Relaxed surfaces of CuAcO2 (R-3m)

Miller indices refer to the conventional cell with roughly a = 4.0 Å, c = 17.1 Å. A slab's termination, or an adsorbate's site, needn't be the most stable one. Unless it was free, the lattice is the bulk crystal's, which may come from another functional.

A (01-12) slab (5 Ac, 5 Cu and 10 O atoms), relaxed in r2SCAN:
20
Lattice="4.0262 0 0 0 6.0941 0 0 0 30.06" pbc="T T F"
O 0 1.697 8.153
Ac 2.013 0.449 8.654
Cu 0 3.381 8.726
O 0 5.084 9.286
O 2.013 0.456 11.095
Cu 2.013 2.114 11.791
Ac 0 5.137 11.797
O 2.013 3.764 12.49
O 0 5.212 14.344
Cu 0 0.774 15.03
Ac 2.013 3.821 15.03
O 0 2.43 15.716
O 2.013 3.878 17.57
Ac 0 2.505 18.263
Cu 2.013 5.528 18.269
O 2.013 1.092 18.965
O 0 2.558 20.774
Cu 0 4.262 21.334
Ac 2.013 1.099 21.406
O 0 5.945 21.907

A (1 1 -2 12) slab (9 Ac, 9 Cu and 18 O atoms), relaxed in r2SCAN:
36
Lattice="6.9736 0 0 2.3245 9.8273 0 0 0 25.6612" pbc="T T F"
O 5.181 9.1 8.353
O 4.665 4.414 8.588
Ac 5.448 6.678 8.621
Cu 1.849 0.774 8.817
Ac 2.395 4.56 9.34
O 3.251 6.784 9.342
O 1.162 2.31 9.583
Cu 6.301 9.811 9.577
O 7.042 5.406 10.078
Ac 5.843 3.081 10.356
Cu 3.311 8.021 10.634
O 4.726 0.942 10.894
O 3.475 3.748 11.324
Cu 7.062 6.355 11.618
Ac 2.305 1.556 11.856
O 3.477 9.178 11.998
O 6.927 2.18 12.52
Cu 3.487 4.739 12.831
Ac 8.136 9.653 12.831
O 7.02 7.298 13.142
O 3.497 0.3 13.664
Ac 4.668 7.922 13.806
Cu 6.885 3.124 14.043
O 3.498 5.73 14.337
O 2.247 8.536 14.767
Cu 3.662 1.458 15.027
Ac 8.104 6.398 15.306
O 6.905 4.072 15.583
O 5.811 7.168 16.078
Cu 2.997 9.495 16.084
O 3.723 2.694 16.319
Ac 4.579 4.919 16.321
Cu 5.124 8.705 16.844
Ac 1.525 2.801 17.041
O 2.309 5.064 17.073
O 1.793 0.378 17.308

A (01-18) slab (14 Ac, 14 Cu and 28 O atoms), relaxed in r2SCAN:
56
Lattice="8.0524 0 0 0 10.8715 0 0 0 27.1882" pbc="T T F"
O 4.021 1.004 7.95
O 8.049 1.075 8.106
Ac 2.05 2.403 8.356
Ac 5.995 2.402 8.353
O 8.046 4.049 8.536
O 4.023 3.83 8.737
Cu 1.197 6.99 8.96
Cu 6.837 6.985 8.96
O 1.959 8.543 9.527
O 6.084 8.543 9.528
Ac 4.022 10.122 9.605
Ac 8.049 10.264 9.805
Cu 8.047 5.131 9.896
Cu 4.026 4.95 10.104
O 2.085 0.793 10.252
O 5.959 0.792 10.251
O 8.049 5.883 11.541
O 4.026 5.972 11.598
Cu 2.063 1.804 11.74
Cu 5.985 1.805 11.738
Ac 2.027 7.467 11.926
Ac 6.022 7.47 11.929
O 4.023 8.999 11.921
O 8.051 8.966 12.047
O 2.02 2.85 13.206
O 6.032 2.85 13.204
Ac 4.026 4.382 13.547
Cu 4.024 9.844 13.5
Ac -0.001 4.371 13.592
Cu 0.001 9.78 13.639
O 2.005 5.903 13.933
O 6.046 5.903 13.935
O 4.026 10.658 15.092
Ac 1.999 1.285 15.213
Ac 6.056 1.283 15.21
O 0.003 10.626 15.219
Cu 1.962 6.949 15.399
Cu 6.093 6.948 15.401
O 8.052 2.781 15.541
O 4.028 2.87 15.598
O 1.94 7.96 16.887
O 6.119 7.96 16.888
Cu 8.051 3.803 17.035
Cu 4.031 3.622 17.244
Ac 4.029 9.36 17.334
Ac 0.004 9.502 17.535
O 2.066 0.209 17.613
O 5.993 0.21 17.611
Cu 2.829 1.763 18.18
Cu 5.241 1.768 18.179
O 0.002 4.923 18.402
O 4.031 4.704 18.603
Ac 1.976 6.349 18.784
Ac 6.083 6.35 18.786
O 4.029 7.678 19.034
O 0.004 7.749 19.189
